Relaxed structures from a DFT study of these cases:
- a 2-atom Mo cluster on bare monoclinic HfO2(-111)
- a single Mo adatom on bare monoclinic HfO2(-111)
- a 3-atom Mo cluster on bare monoclinic HfO2(-111)
- a 4-atom Mo cluster on bare monoclinic HfO2(-111)
- a 5-atom Mo cluster on bare monoclinic HfO2(-111)
- a 6-atom Mo cluster on bare monoclinic HfO2(-111)

They can include metastable forms and reference structures, such as a clean host or a free molecule. Learned potentials proposed many of the starting structures, and made any amorphous part.

A slab (Hf36Mo5O72, net moment 2 μB), relaxed in r2SCAN+rVV10 with the first 36 atoms held:
113
Lattice="11.8704 0 0 -4.9449 11.0328 0 0 0 27.3" pbc="T T F"
O 7.924 3.174 2
O 2.319 6.852 2
O -3.286 10.529 2
O 10.59 0.416 2.448
O 4.985 4.093 2.448
O -0.62 7.771 2.448
O 4.385 0.5 2.553
O -1.22 4.177 2.553
O 5.045 7.855 2.553
O 8.164 0.628 2.949
Hf 9.442 2.306 2.904
O 2.559 4.306 2.949
Hf 3.837 5.984 2.904
O -3.046 7.983 2.949
Hf -1.768 9.662 2.904
O 1.771 1.988 3.136
O 8.036 5.665 3.136
O 2.431 9.343 3.136
Hf 3.79 2.556 3.16
Hf -1.815 6.234 3.16
Hf 4.451 9.911 3.16
Hf 6.25 0.095 3.445
Hf 0.579 0.316 3.425
Hf 0.645 3.772 3.445
Hf 6.844 3.994 3.425
Hf 6.91 7.45 3.445
Hf 1.239 7.671 3.425
O 5.826 2.098 3.943
O 0.221 5.776 3.943
O 6.486 9.454 3.943
O -0.571 2.208 4.154
O 5.695 5.886 4.154
O 0.09 9.564 4.154
O 8.513 3.06 4.492
O 2.908 6.738 4.492
O -2.697 10.416 4.492
O 3.727 2.904 5.13
O -1.877 6.566 5.126
O 4.403 10.249 5.13
O 6.636 0.182 5.496
O 1.036 3.839 5.506
O 7.299 7.538 5.495
O 0.229 0.263 5.726
O 6.499 3.949 5.736
O 0.881 7.622 5.733
Hf 5.465 2.041 6.033
Hf 6.145 9.368 6.031
Hf -0.099 5.7 6.058
O 4.211 0.421 6.176
O -1.374 4.094 6.235
O 4.865 7.794 6.202
Hf -0.276 2.239 6.273
Hf 5.985 5.934 6.292
Hf 0.363 9.599 6.267
Hf 8.542 3.534 6.487
Hf 2.914 7.183 6.497
Hf -2.67 10.896 6.483
O 9.638 1.668 6.557
O 4.062 5.364 6.578
O -1.573 9.033 6.593
Hf 8.374 0.091 6.712
Hf -2.835 7.419 6.739
Hf 2.782 3.786 6.785
O 2.414 9.199 7.023
O 1.748 1.832 7.064
O 8.045 5.494 7.059
O 7.22 1.924 7.276
O 1.642 5.599 7.273
O -3.992 9.287 7.285
O 4.497 2.847 7.629
O -1.133 6.561 7.607
O 5.191 10.247 7.651
O -0.313 2.575 8.331
O 6.143 6.539 8.262
O 0.421 10.109 8.294
O 8.832 3.559 8.629
O 3.22 7.359 8.63
O -2.365 10.94 8.614
O 8.033 0.005 8.804
O 2.401 3.627 8.855
O -3.202 7.36 8.869
Hf 2.145 9.13 9.227
Hf 1.456 1.769 9.307
Hf 7.591 1.978 9.32
Hf 7.638 5.433 9.329
Hf -3.617 9.379 9.324
O 0.809 7.483 9.39
O 4.225 5.249 9.53
Hf 2.081 5.678 9.525
O 6.512 3.725 9.613
O -0.02 5.097 9.626
Hf -1.227 6.934 9.607
Hf 5.156 10.635 9.608
O 0.246 0.144 9.706
Hf 4.458 3.131 9.672
Hf 5.008 7.296 9.8
O 5.723 1.367 9.904
Hf -1.255 3.412 9.851
O 6.385 8.863 9.916
Hf -0.556 10.768 9.881
O -1.778 8.996 10.229
O 9.472 1.596 10.251
O 3.945 9.16 10.298
O 3.23 1.58 10.406
O -2.378 5.332 10.361
O 6.426 6.109 10.834
O 0.905 9.675 10.834
O 0.468 2.739 10.853
Mo 0.946 7.544 11.52
Mo 4.61 5.203 11.562
Mo 0.207 5.388 11.694
Mo 2.165 3.999 12.009
Mo 2.791 6.14 12.585

A slab (Hf36Mo5O72), relaxed in r2SCAN+rVV10 with the first 36 atoms held:
113
Lattice="11.8704 0 0 -4.9449 11.0328 0 0 0 27.3" pbc="T T F"
O 7.924 3.174 2
O 2.319 6.852 2
O -3.286 10.529 2
O 10.59 0.416 2.448
O 4.985 4.093 2.448
O -0.62 7.771 2.448
O 4.385 0.5 2.553
O -1.22 4.177 2.553
O 5.045 7.855 2.553
O 8.164 0.628 2.949
Hf 9.442 2.306 2.904
O 2.559 4.306 2.949
Hf 3.837 5.984 2.904
O -3.046 7.983 2.949
Hf -1.768 9.662 2.904
O 1.771 1.988 3.136
O 8.036 5.665 3.136
O 2.431 9.343 3.136
Hf 3.79 2.556 3.16
Hf -1.815 6.234 3.16
Hf 4.451 9.911 3.16
Hf 6.25 0.095 3.445
Hf 0.579 0.316 3.425
Hf 0.645 3.772 3.445
Hf 6.844 3.994 3.425
Hf 6.91 7.45 3.445
Hf 1.239 7.671 3.425
O 5.826 2.098 3.943
O 0.221 5.776 3.943
O 6.486 9.454 3.943
O -0.571 2.208 4.154
O 5.695 5.886 4.154
O 0.09 9.564 4.154
O 8.513 3.06 4.492
O 2.908 6.738 4.492
O -2.697 10.416 4.492
O 3.734 2.874 5.134
O -1.87 6.567 5.134
O 4.375 10.238 5.12
O 6.631 0.188 5.495
O 1.036 3.847 5.499
O 7.29 7.499 5.502
O 0.23 0.278 5.721
O 6.505 3.949 5.729
O 0.889 7.618 5.736
Hf 5.489 2.019 6.031
Hf -0.116 5.702 6.028
Hf 6.14 9.389 6.058
O 4.22 0.434 6.231
O -1.385 4.11 6.191
Hf -0.293 2.235 6.271
Hf 5.979 5.912 6.29
O 4.887 7.776 6.264
Hf 0.384 9.604 6.284
Hf 8.544 3.545 6.483
O 4.017 5.348 6.524
Hf 2.928 7.216 6.495
Hf -2.674 10.854 6.495
O 9.635 1.706 6.567
O -1.543 9.015 6.567
Hf 8.382 0.084 6.744
Hf 2.777 3.766 6.727
Hf -2.836 7.453 6.746
O 1.775 1.814 7.055
O 8.034 5.521 7.086
O 2.41 9.196 7.055
O -3.959 9.274 7.201
O 7.223 1.938 7.285
O 1.611 5.588 7.284
O 4.55 2.934 7.643
O -1.073 6.539 7.649
O 5.149 10.334 7.574
O -0.229 2.736 8.3
O 5.938 6.145 8.345
O 0.372 10.061 8.308
O 8.832 3.591 8.621
O 3.216 7.21 8.603
O -2.378 10.894 8.657
O 2.427 3.661 8.819
O -3.155 7.349 8.837
O 8.009 0.001 8.856
Hf 1.499 1.723 9.237
Hf 7.601 2.023 9.334
Hf 7.717 5.442 9.313
Hf 2.008 5.643 9.341
O 6.18 8.733 9.281
O 0.143 0.101 9.435
Hf 1.998 9.132 9.351
Hf -3.675 9.33 9.411
Hf 4.495 3.262 9.611
Hf -1.106 6.821 9.617
Hf 5.03 10.523 9.642
O 0.897 7.408 9.664
O 5.692 1.491 9.81
O 6.538 3.819 9.809
Hf 5.001 7.182 9.813
Hf -1.198 3.385 9.887
O 0.134 5.046 9.922
Hf -0.543 10.871 9.914
O 9.43 1.647 10.22
O 3.864 5.267 10.246
O -1.511 8.822 10.239
O 3.292 1.75 10.283
O -2.322 5.302 10.337
O 3.846 8.98 10.329
O 0.269 2.271 10.834
O 6.707 6.534 10.838
O 1.001 9.995 10.796
Mo 0.317 0.174 11.669
Mo 7.191 8.236 11.965
Mo -2.637 9.252 12.033
Mo 5.747 9.912 12.754
Mo -3.803 10.354 13.763

A slab (Hf36Mo5O72), relaxed in r2SCAN+rVV10 with the first 36 atoms held:
113
Lattice="11.8704 0 0 -4.9449 11.0328 0 0 0 27.3" pbc="T T F"
O 7.924 3.174 2
O 2.319 6.852 2
O -3.286 10.529 2
O 10.59 0.416 2.448
O 4.985 4.093 2.448
O -0.62 7.771 2.448
O 4.385 0.5 2.553
O -1.22 4.177 2.553
O 5.045 7.855 2.553
O 8.164 0.628 2.949
Hf 9.442 2.306 2.904
O 2.559 4.306 2.949
Hf 3.837 5.984 2.904
O -3.046 7.983 2.949
Hf -1.768 9.662 2.904
O 1.771 1.988 3.136
O 8.036 5.665 3.136
O 2.431 9.343 3.136
Hf 3.79 2.556 3.16
Hf -1.815 6.234 3.16
Hf 4.451 9.911 3.16
Hf 6.25 0.095 3.445
Hf 0.579 0.316 3.425
Hf 0.645 3.772 3.445
Hf 6.844 3.994 3.425
Hf 6.91 7.45 3.445
Hf 1.239 7.671 3.425
O 5.826 2.098 3.943
O 0.221 5.776 3.943
O 6.486 9.454 3.943
O -0.571 2.208 4.154
O 5.695 5.886 4.154
O 0.09 9.564 4.154
O 8.513 3.06 4.492
O 2.908 6.738 4.492
O -2.697 10.416 4.492
O 3.736 2.9 5.134
O -1.879 6.58 5.13
O 4.402 10.245 5.13
O 6.639 0.179 5.495
O 1.027 3.825 5.498
O 7.304 7.541 5.504
O 0.239 0.268 5.732
O 6.493 3.947 5.736
O 0.885 7.636 5.725
Hf 5.482 2.028 6.033
Hf 6.157 9.37 6.031
Hf -0.127 5.71 6.053
O 4.213 0.432 6.181
O -1.388 4.101 6.22
O 4.876 7.791 6.197
Hf -0.284 2.238 6.273
Hf 5.985 5.934 6.29
Hf 0.369 9.599 6.272
O 9.632 1.675 6.543
Hf 8.531 3.546 6.489
Hf 2.927 7.195 6.483
Hf -2.667 10.899 6.497
O 4.051 5.347 6.582
O -1.561 9.041 6.599
Hf 8.383 0.095 6.717
Hf 2.767 3.772 6.744
Hf -2.812 7.422 6.772
O 2.429 9.19 7.035
O 1.76 1.842 7.084
O 8.016 5.521 7.063
O 1.627 5.6 7.203
O 7.209 1.914 7.277
O -3.982 9.286 7.29
O -1.112 6.55 7.643
O 5.2 10.269 7.638
O 4.526 2.865 7.66
O -0.299 2.617 8.312
O 5.986 6.418 8.304
O 0.439 10.134 8.292
O 8.814 3.525 8.584
O 3.248 7.271 8.618
O -2.364 10.947 8.621
O 8.044 0.008 8.812
O 2.453 3.689 8.836
O -3.177 7.371 8.883
Hf 2.162 9.122 9.232
Hf 1.449 1.8 9.342
Hf 7.59 1.981 9.329
Hf -3.6 9.388 9.337
Hf 7.611 5.474 9.355
Hf 2.041 5.697 9.372
O 0.816 7.509 9.458
Hf 4.481 3.19 9.636
O 6.492 3.761 9.644
Hf 5.159 10.617 9.601
O 0.255 0.168 9.724
O 0.026 5.087 9.696
Hf -1.202 6.874 9.723
Hf -1.306 3.447 9.809
O 6.365 8.872 9.844
O 5.729 1.41 9.931
Hf 5.059 7.203 9.926
Hf -0.527 10.772 9.889
O 9.468 1.615 10.24
O 4.064 5.213 10.201
O -1.77 9.027 10.248
O 3.275 1.645 10.332
O 9.46 5.274 10.298
O 3.954 9.12 10.285
O 0.387 2.78 10.839
O 6.609 6.33 10.8
O 0.983 9.712 10.819
Mo 1.04 7.574 11.659
Mo 0.776 4.681 11.821
Mo 2.727 5.827 11.98
Mo -0.733 6.669 12.852
Mo 0.889 5.714 13.979

A slab (Hf36Mo5O72), relaxed in r2SCAN+rVV10 with the first 36 atoms held:
113
Lattice="11.8704 0 0 -4.9449 11.0328 0 0 0 27.3" pbc="T T F"
O 7.924 3.174 2
O 2.319 6.852 2
O -3.286 10.529 2
O 10.59 0.416 2.448
O 4.985 4.093 2.448
O -0.62 7.771 2.448
O 4.385 0.5 2.553
O -1.22 4.177 2.553
O 5.045 7.855 2.553
O 8.164 0.628 2.949
Hf 9.442 2.306 2.904
O 2.559 4.306 2.949
Hf 3.837 5.984 2.904
O -3.046 7.983 2.949
Hf -1.768 9.662 2.904
O 1.771 1.988 3.136
O 8.036 5.665 3.136
O 2.431 9.343 3.136
Hf 3.79 2.556 3.16
Hf -1.815 6.234 3.16
Hf 4.451 9.911 3.16
Hf 6.25 0.095 3.445
Hf 0.579 0.316 3.425
Hf 0.645 3.772 3.445
Hf 6.844 3.994 3.425
Hf 6.91 7.45 3.445
Hf 1.239 7.671 3.425
O 5.826 2.098 3.943
O 0.221 5.776 3.943
O 6.486 9.454 3.943
O -0.571 2.208 4.154
O 5.695 5.886 4.154
O 0.09 9.564 4.154
O 8.513 3.06 4.492
O 2.908 6.738 4.492
O -2.697 10.416 4.492
O 3.739 2.879 5.132
O -1.888 6.55 5.114
O 4.386 10.215 5.14
O 6.64 0.172 5.504
O 1.025 3.828 5.503
O 7.282 7.541 5.492
O 0.233 0.264 5.729
O 6.493 3.931 5.736
O 0.888 7.631 5.717
Hf 5.495 2.021 6.031
Hf 6.142 9.375 6.031
Hf -0.119 5.706 6.051
O 4.226 0.43 6.223
Hf -0.292 2.227 6.294
O -1.375 4.093 6.273
Hf 5.986 5.911 6.296
O 4.894 7.78 6.285
Hf 0.376 9.583 6.28
O 9.615 1.663 6.529
Hf 8.54 3.529 6.493
O 4.048 5.338 6.546
Hf 2.932 7.198 6.512
O -1.583 9.055 6.548
Hf -2.665 10.892 6.477
Hf 8.37 0.065 6.749
Hf 2.774 3.772 6.726
Hf -2.836 7.437 6.717
O 8.029 5.513 7.029
O 1.782 1.837 7.057
O 2.425 9.171 7.07
O 1.65 5.617 7.2
O 7.226 1.913 7.298
O -3.995 9.281 7.278
O 4.54 2.885 7.641
O -1.108 6.673 7.552
O 5.206 10.298 7.645
O -0.326 2.415 8.344
O 5.94 6.208 8.339
O 0.391 10.009 8.315
O 8.817 3.573 8.643
O -2.424 10.926 8.617
O 3.201 7.229 8.704
O 2.441 3.646 8.82
O -3.233 7.321 8.825
O 3.08 10.995 8.845
O -0.077 5.03 9.208
Hf 1.443 1.727 9.28
Hf 7.616 1.971 9.345
Hf 7.61 5.42 9.337
Hf -3.637 9.349 9.321
Hf 1.94 5.602 9.365
Hf 2.076 9.088 9.376
Hf 4.493 3.141 9.611
Hf -1.247 6.907 9.582
O 0.772 7.439 9.59
Hf 5.156 10.636 9.61
O 6.501 3.716 9.742
O 6.298 8.814 9.736
O 0.257 0.097 9.823
O 5.71 1.384 9.82
Hf -1.225 3.503 9.851
Hf -0.553 10.771 9.88
Hf 5.081 7.152 9.98
O 9.473 1.573 10.238
O -1.788 8.959 10.184
O 3.279 1.631 10.328
O 3.966 5.135 10.289
O -2.368 5.337 10.442
O 3.936 9.171 10.47
O 0.474 2.756 10.795
O 6.665 6.303 10.792
O 0.915 9.837 10.842
Mo 0.999 6.999 11.655
Mo 0.656 4.338 12.121
Mo 3.124 6.002 12.057
Mo 3.236 8.16 12.213
Mo -1.116 5.531 12.254

A slab (Hf36Mo5O72), relaxed in r2SCAN+rVV10 with the first 36 atoms held:
113
Lattice="11.8704 0 0 -4.9449 11.0328 0 0 0 27.3" pbc="T T F"
O 7.924 3.174 2
O 2.319 6.852 2
O -3.286 10.529 2
O 10.59 0.416 2.448
O 4.985 4.093 2.448
O -0.62 7.771 2.448
O 4.385 0.5 2.553
O -1.22 4.177 2.553
O 5.045 7.855 2.553
O 8.164 0.628 2.949
Hf 9.442 2.306 2.904
O 2.559 4.306 2.949
Hf 3.837 5.984 2.904
O -3.046 7.983 2.949
Hf -1.768 9.662 2.904
O 1.771 1.988 3.136
O 8.036 5.665 3.136
O 2.431 9.343 3.136
Hf 3.79 2.556 3.16
Hf -1.815 6.234 3.16
Hf 4.451 9.911 3.16
Hf 6.25 0.095 3.445
Hf 0.579 0.316 3.425
Hf 0.645 3.772 3.445
Hf 6.844 3.994 3.425
Hf 6.91 7.45 3.445
Hf 1.239 7.671 3.425
O 5.826 2.098 3.943
O 0.221 5.776 3.943
O 6.486 9.454 3.943
O -0.571 2.208 4.154
O 5.695 5.886 4.154
O 0.09 9.564 4.154
O 8.513 3.06 4.492
O 2.908 6.738 4.492
O -2.697 10.416 4.492
O 3.735 2.874 5.133
O -1.875 6.567 5.133
O 4.391 10.249 5.122
O 6.635 0.186 5.499
O 1.03 3.851 5.494
O 7.293 7.511 5.504
O 0.223 0.275 5.725
O 6.502 3.945 5.726
O 0.885 7.613 5.734
Hf 5.487 2.018 6.034
Hf -0.126 5.699 6.024
Hf 6.156 9.385 6.051
O 4.228 0.429 6.239
O -1.393 4.105 6.201
O 4.89 7.772 6.25
Hf -0.29 2.236 6.277
Hf 5.98 5.908 6.279
Hf 0.381 9.596 6.291
Hf 8.538 3.544 6.494
O 4.018 5.344 6.527
Hf 2.929 7.212 6.48
Hf -2.674 10.873 6.508
O 9.64 1.689 6.595
O -1.559 9.025 6.571
Hf 8.378 0.075 6.739
Hf 2.77 3.758 6.723
Hf -2.843 7.459 6.752
O 1.764 1.827 7.045
O 2.43 9.189 7.03
O 8.022 5.516 7.091
O -3.966 9.299 7.228
O 7.22 1.933 7.289
O 1.603 5.58 7.278
O 4.545 2.934 7.643
O -1.081 6.547 7.638
O 5.132 10.25 7.603
O -0.221 2.757 8.299
O 5.93 6.183 8.332
O 0.376 9.962 8.309
O 8.808 3.574 8.634
O 3.189 7.205 8.586
O -2.31 11.023 8.692
O 2.442 3.663 8.818
O -3.174 7.352 8.829
O 3.063 11.023 8.845
Hf 1.47 1.777 9.29
Hf 7.603 2.004 9.339
Hf 1.981 5.644 9.328
Hf 2.025 9.097 9.327
O 0.117 0.165 9.396
Hf 7.688 5.494 9.366
Hf -3.562 9.376 9.432
O 6.25 8.743 9.486
Hf 4.52 3.317 9.607
Hf -1.122 6.834 9.603
Hf 5.058 10.514 9.617
O 0.897 7.397 9.692
O 5.662 1.501 9.773
O 6.533 3.827 9.818
Hf 4.968 7.15 9.798
Hf -1.237 3.428 9.859
O 0.107 5.053 9.882
Hf -0.485 10.854 9.954
O 9.44 1.6 10.226
O 3.856 5.289 10.242
O -1.523 8.8 10.172
O -2.346 5.324 10.343
O 3.883 8.953 10.304
O 3.293 1.956 10.531
O 1.06 9.972 10.788
O 0.185 2.399 10.853
O 6.635 6.542 10.854
Mo 0.445 0.322 11.58
Mo 7.136 8.562 11.633
Mo 2.561 0.823 12.141
Mo -2.339 9.501 12.139
Mo -4.132 9.735 13.555

A slab (Hf36Mo5O72), relaxed in r2SCAN+rVV10 with the first 36 atoms held:
113
Lattice="11.8704 0 0 -4.9449 11.0328 0 0 0 27.3" pbc="T T F"
O 7.924 3.174 2
O 2.319 6.852 2
O -3.286 10.529 2
O 10.59 0.416 2.448
O 4.985 4.093 2.448
O -0.62 7.771 2.448
O 4.385 0.5 2.553
O -1.22 4.177 2.553
O 5.045 7.855 2.553
O 8.164 0.628 2.949
Hf 9.442 2.306 2.904
O 2.559 4.306 2.949
Hf 3.837 5.984 2.904
O -3.046 7.983 2.949
Hf -1.768 9.662 2.904
O 1.771 1.988 3.136
O 8.036 5.665 3.136
O 2.431 9.343 3.136
Hf 3.79 2.556 3.16
Hf -1.815 6.234 3.16
Hf 4.451 9.911 3.16
Hf 6.25 0.095 3.445
Hf 0.579 0.316 3.425
Hf 0.645 3.772 3.445
Hf 6.844 3.994 3.425
Hf 6.91 7.45 3.445
Hf 1.239 7.671 3.425
O 5.826 2.098 3.943
O 0.221 5.776 3.943
O 6.486 9.454 3.943
O -0.571 2.208 4.154
O 5.695 5.886 4.154
O 0.09 9.564 4.154
O 8.513 3.06 4.492
O 2.908 6.738 4.492
O -2.697 10.416 4.492
O 3.734 2.88 5.136
O -1.862 6.57 5.136
O 4.373 10.241 5.11
O 6.626 0.189 5.492
O 1.04 3.856 5.505
O 7.29 7.492 5.5
O 0.225 0.281 5.72
O 6.505 3.949 5.729
O 0.89 7.616 5.735
Hf 5.485 2.024 6.03
Hf -0.114 5.709 6.041
Hf 6.143 9.38 6.047
O 4.226 0.431 6.24
O -1.382 4.11 6.188
Hf -0.287 2.239 6.276
Hf 5.979 5.91 6.294
O 4.886 7.771 6.258
Hf 0.381 9.6 6.286
Hf 8.552 3.541 6.48
O 4.014 5.354 6.54
Hf 2.931 7.219 6.502
Hf -2.677 10.861 6.489
O 9.643 1.699 6.579
O -1.542 9.015 6.561
Hf 8.369 0.082 6.72
Hf 2.774 3.766 6.738
Hf -2.829 7.451 6.74
O 2.402 9.199 7.049
O 1.777 1.817 7.055
O 8.054 5.516 7.07
O -3.954 9.276 7.171
O 7.224 1.938 7.28
O 1.62 5.606 7.301
O 5.115 10.299 7.542
O 4.55 2.935 7.64
O -1.065 6.548 7.67
O -0.21 2.773 8.3
O 5.958 6.135 8.343
O 0.356 10.02 8.329
O 8.849 3.581 8.622
O -2.382 10.883 8.641
O 3.223 7.269 8.651
O 2.428 3.663 8.829
O -3.149 7.361 8.833
O 3.055 11.02 8.838
O 6.182 8.726 9.241
O 0.095 0.128 9.339
Hf 1.499 1.713 9.256
Hf 7.601 2.01 9.326
Hf 7.737 5.415 9.281
Hf 2.011 5.655 9.355
Hf 2.003 9.143 9.371
Hf -3.684 9.338 9.379
Hf 4.502 3.254 9.607
Hf -1.124 6.869 9.649
Hf 5.046 10.581 9.571
O 0.884 7.427 9.677
O 5.697 1.469 9.793
O 6.547 3.796 9.784
Hf 5.033 7.178 9.842
Hf -1.171 3.406 9.886
Hf -0.57 10.844 9.922
O 0.147 5.066 9.954
O 9.466 1.623 10.181
O 3.873 5.263 10.24
O 3.308 1.735 10.28
O -2.304 5.311 10.324
O -1.626 8.872 10.337
O 3.867 9.049 10.45
O 0.298 2.275 10.84
O 6.763 6.436 10.808
O 0.983 9.984 10.813
Mo 0.238 0.161 11.674
Mo 7.029 8.105 11.965
Mo -3.023 9.544 12.051
Mo 5.173 9.385 12.368
Mo 6.798 10.372 13.778

A slab (Hf36Mo5O72), relaxed in PBEsol with the first 36 atoms held:
113
Lattice="11.8704 0 0 -4.9449 11.0328 0 0 0 27.3" pbc="T T F"
O 7.924 3.174 2
O 2.319 6.852 2
O -3.286 10.529 2
O 10.59 0.416 2.448
O 4.985 4.093 2.448
O -0.62 7.771 2.448
O 4.385 0.5 2.553
O -1.22 4.177 2.553
O 5.045 7.855 2.553
O 8.164 0.628 2.949
Hf 9.442 2.306 2.904
O 2.559 4.306 2.949
Hf 3.837 5.984 2.904
O -3.046 7.983 2.949
Hf -1.768 9.662 2.904
O 1.771 1.988 3.136
O 8.036 5.665 3.136
O 2.431 9.343 3.136
Hf 3.79 2.556 3.16
Hf -1.815 6.234 3.16
Hf 4.451 9.911 3.16
Hf 6.25 0.095 3.445
Hf 0.579 0.316 3.425
Hf 0.645 3.772 3.445
Hf 6.844 3.994 3.425
Hf 6.91 7.45 3.445
Hf 1.239 7.671 3.425
O 5.826 2.098 3.943
O 0.221 5.776 3.943
O 6.486 9.454 3.943
O -0.571 2.208 4.154
O 5.695 5.886 4.154
O 0.09 9.564 4.154
O 8.513 3.06 4.492
O 2.908 6.738 4.492
O -2.697 10.416 4.492
O 3.74 2.876 5.131
O -1.889 6.553 5.112
O 4.383 10.215 5.141
O 6.639 0.173 5.504
O 1.023 3.826 5.501
O 7.277 7.545 5.487
O 0.234 0.263 5.725
O 6.498 3.928 5.733
O 0.89 7.632 5.713
Hf 5.494 2.018 6.026
Hf -0.121 5.701 6.048
Hf 6.136 9.372 6.024
O 4.224 0.43 6.219
Hf -0.286 2.229 6.292
O -1.378 4.091 6.267
Hf 5.989 5.912 6.29
O 4.892 7.777 6.279
Hf 0.376 9.587 6.274
O 9.618 1.664 6.538
Hf 8.538 3.527 6.495
O 4.054 5.338 6.545
Hf 2.927 7.194 6.511
O -1.586 9.064 6.546
Hf -2.671 10.893 6.476
Hf 2.778 3.773 6.728
Hf -2.84 7.446 6.709
Hf 8.37 0.066 6.755
O 8.026 5.515 7.024
O 1.781 1.836 7.056
O 2.416 9.171 7.072
O 1.658 5.611 7.187
O 7.232 1.91 7.3
O -3.999 9.281 7.274
O -1.108 6.703 7.532
O 4.541 2.88 7.634
O 5.202 10.292 7.645
O -0.315 2.425 8.34
O 5.946 6.217 8.336
O 0.393 10.021 8.31
O -2.432 10.926 8.621
O 8.823 3.59 8.654
O 3.192 7.227 8.691
O 2.446 3.64 8.816
O -3.24 7.321 8.815
O 3.076 10.982 8.851
O -0.099 5.045 9.117
Hf 1.441 1.728 9.281
Hf 7.629 1.973 9.344
Hf 7.601 5.423 9.329
Hf -3.648 9.352 9.314
Hf 1.926 5.589 9.366
Hf 2.07 9.079 9.366
Hf 4.501 3.131 9.607
Hf -1.26 6.915 9.554
O 0.762 7.431 9.59
Hf 5.146 10.624 9.608
O 6.509 3.71 9.729
O 0.243 0.098 9.81
O 5.724 1.375 9.843
Hf -1.196 3.529 9.838
O 6.287 8.814 9.762
Hf -0.558 10.77 9.873
Hf 5.065 7.135 9.975
O 9.479 1.561 10.222
O -1.801 8.957 10.173
O 3.285 1.621 10.319
O 4.016 5.1 10.289
O -2.336 5.369 10.456
O 3.912 9.14 10.474
O 0.476 2.763 10.805
O 6.664 6.299 10.788
O 0.884 9.798 10.844
Mo 0.958 7.078 11.636
Mo 3.073 6.069 11.947
Mo 0.691 4.437 12.03
Mo -1.111 5.5 12.225
Mo 3.225 8.193 12.211

A slab (Hf36Mo5O72), relaxed in rev-vdW-DF2 with the first 36 atoms held:
113
Lattice="11.8704 0 0 -4.9449 11.0328 0 0 0 27.3" pbc="T T F"
O 7.924 3.174 2
O 2.319 6.852 2
O -3.286 10.529 2
O 10.59 0.416 2.448
O 4.985 4.093 2.448
O -0.62 7.771 2.448
O 4.385 0.5 2.553
O -1.22 4.177 2.553
O 5.045 7.855 2.553
O 8.164 0.628 2.949
Hf 9.442 2.306 2.904
O 2.559 4.306 2.949
Hf 3.837 5.984 2.904
O -3.046 7.983 2.949
Hf -1.768 9.662 2.904
O 1.771 1.988 3.136
O 8.036 5.665 3.136
O 2.431 9.343 3.136
Hf 3.79 2.556 3.16
Hf -1.815 6.234 3.16
Hf 4.451 9.911 3.16
Hf 6.25 0.095 3.445
Hf 0.579 0.316 3.425
Hf 0.645 3.772 3.445
Hf 6.844 3.994 3.425
Hf 6.91 7.45 3.445
Hf 1.239 7.671 3.425
O 5.826 2.098 3.943
O 0.221 5.776 3.943
O 6.486 9.454 3.943
O -0.571 2.208 4.154
O 5.695 5.886 4.154
O 0.09 9.564 4.154
O 8.513 3.06 4.492
O 2.908 6.738 4.492
O -2.697 10.416 4.492
O 3.734 2.877 5.147
O -1.893 6.549 5.127
O 4.378 10.212 5.156
O 6.643 0.172 5.519
O 1.028 3.828 5.516
O 7.281 7.544 5.502
O 0.229 0.26 5.745
O 0.888 7.628 5.731
O 6.493 3.926 5.754
Hf 5.492 2.02 6.047
Hf 6.136 9.374 6.046
Hf -0.119 5.703 6.067
O 4.221 0.427 6.246
Hf -0.288 2.228 6.319
O -1.379 4.091 6.295
Hf 5.987 5.911 6.317
O 4.889 7.776 6.313
Hf 0.374 9.585 6.3
O 9.614 1.657 6.549
Hf 8.534 3.521 6.516
Hf 2.923 7.185 6.533
Hf -2.675 10.885 6.497
O 4.048 5.332 6.564
O -1.589 9.055 6.559
Hf -2.841 7.434 6.739
Hf 8.368 0.057 6.783
Hf 2.772 3.763 6.763
O 1.777 1.831 7.087
O 8.027 5.51 7.052
O 2.416 9.165 7.105
O 1.647 5.606 7.238
O 7.223 1.903 7.338
O -4.005 9.271 7.314
O -1.099 6.694 7.576
O 4.544 2.876 7.677
O 5.207 10.289 7.687
O -0.33 2.404 8.385
O 5.936 6.199 8.381
O 0.376 9.994 8.357
O 8.822 3.579 8.687
O 3.191 7.222 8.742
O -2.432 10.917 8.657
O 2.437 3.628 8.868
O -3.239 7.307 8.861
O 3.076 10.973 8.895
O -0.102 5.031 9.2
Hf 1.435 1.718 9.339
Hf 7.621 1.964 9.398
Hf 7.598 5.415 9.389
Hf 1.926 5.582 9.438
Hf 2.067 9.075 9.42
Hf -3.652 9.338 9.369
Hf -1.257 6.893 9.614
Hf 4.494 3.121 9.664
O 0.761 7.424 9.669
Hf 5.142 10.613 9.668
O 6.507 3.701 9.807
O 6.278 8.795 9.791
O 0.243 0.083 9.889
O 5.716 1.36 9.885
Hf -1.212 3.503 9.906
Hf -0.569 10.757 9.938
Hf 5.052 7.122 10.036
O 9.468 1.558 10.303
O 4.007 5.09 10.349
O -1.808 8.945 10.251
O 3.273 1.61 10.399
O -2.349 5.348 10.522
O 3.907 9.134 10.547
O 0.467 2.741 10.874
O 6.663 6.293 10.857
O 0.894 9.803 10.91
Mo 0.956 7.058 11.743
Mo 0.678 4.408 12.138
Mo 3.085 6.058 12.057
Mo -1.131 5.482 12.331
Mo 3.224 8.191 12.324
